Relaxed surfaces of Ge7P6Zn3 (P-4m2)

Miller indices refer to the conventional cell with roughly a = 3.9 Å, c = 21.8 Å. A slab's termination, or an adsorbate's site, needn't be the most stable one. Unless it was free, the lattice is the bulk crystal's, which may come from another functional.

A (106) slab (56 Ge, 48 P and 24 Zn atoms), relaxed in r2SCAN with the first 48 atoms held:
128
Lattice="7.7373 0 0 0 32.0104 0 0 0 24.4785" pbc="T T F"
Ge 0 12.373 10.407
Ge 3.869 12.373 10.407
Zn 0 28.379 10.407
Zn 3.869 28.379 10.407
Ge 0 9.971 10.686
Ge 3.869 9.971 10.686
P 0 26.061 10.776
P 3.869 26.061 10.776
Ge 1.934 31.643 11.035
Ge 5.803 31.643 11.035
Ge 1.934 15.775 11.18
Ge 5.803 15.775 11.18
P 1.934 29.294 11.37
P 5.803 29.294 11.37
Ge 1.934 13.373 11.46
Ge 5.803 13.373 11.46
Zn 0 2.895 11.662
Zn 3.869 2.895 11.662
Zn 0 19.046 11.816
Zn 3.869 19.046 11.816
P 0 0.579 12.032
P 3.869 0.579 12.032
P 0 16.725 12.181
P 3.869 16.725 12.181
Ge 1.934 6.167 12.298
Ge 5.803 6.167 12.298
Ge 1.934 22.309 12.443
Ge 5.803 22.309 12.443
P 1.934 3.814 12.629
P 5.803 3.814 12.629
P 1.934 19.96 12.777
P 5.803 19.96 12.777
Ge 0 9.568 13.071
Ge 3.869 9.568 13.071
Zn 0 25.573 13.071
Zn 3.869 25.573 13.071
Ge 0 7.166 13.35
Ge 3.869 7.166 13.35
P 0 23.256 13.439
P 3.869 23.256 13.439
Ge 1.934 28.837 13.699
Ge 5.803 28.837 13.699
Ge 1.934 12.97 13.844
Ge 5.803 12.97 13.844
P 1.934 26.488 14.034
P 5.803 26.488 14.034
Ge 1.934 10.568 14.123
Ge 5.803 10.568 14.123
Ge 1.811 11.614 6.618
Ge 5.918 27.649 6.701
Ge 0.084 15.408 7.217
P 1.131 9.364 7.374
P 6.674 25.376 7.442
P 6.6 9.525 7.462
P 1.175 25.477 7.506
Ge 6.052 11.762 7.671
Ge 1.746 27.716 7.76
Ge 3.749 12.577 7.928
Ge 0.286 13.066 7.943
Ge 3.835 15.05 8.019
Ge 1.981 18.67 7.988
P 3.864 28.564 7.974
P 7.576 28.874 7.977
Ge 1.941 2.436 8.083
Ge 5.766 2.426 8.092
Zn 3.831 30.877 8.204
Zn 7.73 31.139 8.22
P 1.967 0.099 8.73
P 5.732 0.08 8.724
Ge 5.935 16.047 8.656
Ge 1.871 16.266 8.688
Ge 5.775 18.492 8.753
P 7.725 3.211 9.298
P 3.854 3.256 9.31
Zn 0.01 5.479 9.404
Zn 3.848 5.522 9.415
P 0.044 19.405 9.371
P 3.82 19.467 9.408
Zn 7.71 21.68 9.542
Ge 1.88 8.998 9.598
Zn 3.908 21.739 9.554
Ge 5.85 8.948 9.659
Ge 5.893 25.145 9.724
Ge 1.874 25.082 9.81
P 5.808 6.608 9.947
P 1.918 6.65 9.958
P 1.928 22.761 10.077
P 5.822 22.827 10.103
Zn 0 0.306 14.4
Zn 3.866 0.311 14.399
Zn 3.917 16.464 14.553
Zn 7.692 16.46 14.557
P 3.869 29.892 14.659
P 7.736 29.891 14.66
P 3.869 14.025 14.812
P 7.736 14.024 14.808
Ge 1.931 3.198 14.944
Ge 5.805 3.206 14.94
Ge 1.931 19.533 15.143
Ge 5.803 19.524 15.138
P 1.935 17.248 15.359
P 1.932 1.032 15.489
P 5.803 1.038 15.479
Ge 0.002 4.532 15.548
Ge 3.866 4.525 15.544
P 5.805 17.262 15.55
Ge 3.868 6.894 15.843
Ge 7.734 6.899 15.849
Zn 0.078 22.617 15.757
Zn 3.788 22.614 15.758
P 0.004 20.337 16.244
P 3.861 20.332 16.244
P 5.801 23.608 16.332
Ge 5.797 25.881 16.35
Ge 1.941 25.823 16.357
Zn 3.872 28.495 16.416
Zn 7.732 28.496 16.416
Ge 1.945 9.922 16.571
Ge 5.787 9.917 16.567
Zn 3.867 12.63 16.569
Zn 7.732 12.629 16.563
P 1.934 23.594 16.744
Ge 1.936 7.53 17.24
Ge 5.798 7.527 17.248
P 0.001 26.632 17.59
P 3.869 26.636 17.601
P 7.733 10.779 17.749
P 3.867 10.789 17.773

A (104) slab (28 Ge, 24 P and 12 Zn atoms), relaxed in r2SCAN with the first 32 atoms held:
64
Lattice="3.8686 0 0 0 26.9321 0 0 0 24.4013" pbc="T T F"
Ge 1.934 12.331 10.136
Zn 0 2.352 10.221
Ge 1.934 5.676 10.191
Zn 0 8.998 10.16
Ge 0 15.818 10.221
Ge 1.934 19.305 10.306
Zn 0 22.638 10.282
Ge 1.934 25.96 10.251
P 1.934 10.09 10.927
P 0 0.153 11.041
P 1.934 3.439 10.984
P 0 6.801 10.981
Ge 0 13.519 10.97
P 1.934 23.723 11.044
Ge 1.934 17.006 11.055
P 0 20.435 11.099
Zn 0 6.775 13.326
Ge 1.934 10.108 13.303
Zn 0 0.129 13.387
Ge 1.934 3.453 13.357
Ge 0 13.595 13.387
Zn 0 20.415 13.448
Ge 1.934 23.737 13.417
Ge 1.934 17.082 13.472
P 0 4.579 14.148
P 1.934 7.867 14.093
Ge 0 11.296 14.136
P 1.934 1.216 14.151
Ge 1.934 14.783 14.221
P 1.934 21.5 14.21
P 0 24.862 14.207
P 0 18.212 14.265
Ge 1.934 14.393 6.62
Ge 1.934 21.581 6.732
Ge 1.934 7.8 6.79
Ge 1.934 1.143 6.878
Zn 0 11.083 7.506
Ge 0 17.872 7.509
Zn 0 4.443 7.57
Zn 0 24.713 7.645
Ge 0 15.479 7.731
P 0 2.18 7.836
P 1.934 5.654 7.849
P 0 8.831 7.783
P 1.934 12.325 7.793
Ge 1.934 19.273 7.796
P 0 22.444 7.889
P 1.934 25.925 7.906
Ge 1.934 7.806 16.429
Ge 1.934 1.214 16.508
Zn 0 4.32 16.563
Ge 0 11.047 16.647
Ge 1.934 21.506 16.571
Zn 0 24.635 16.634
Ge 1.934 14.908 16.725
Zn 0 18.07 16.688
P 1.934 5.585 16.902
P 1.934 25.856 16.877
Ge 1.934 12.468 16.965
P 1.934 19.235 17.012
P 0 2.176 17.494
P 0 22.482 17.543
P 0 15.898 17.647
Ge 0 8.791 17.788
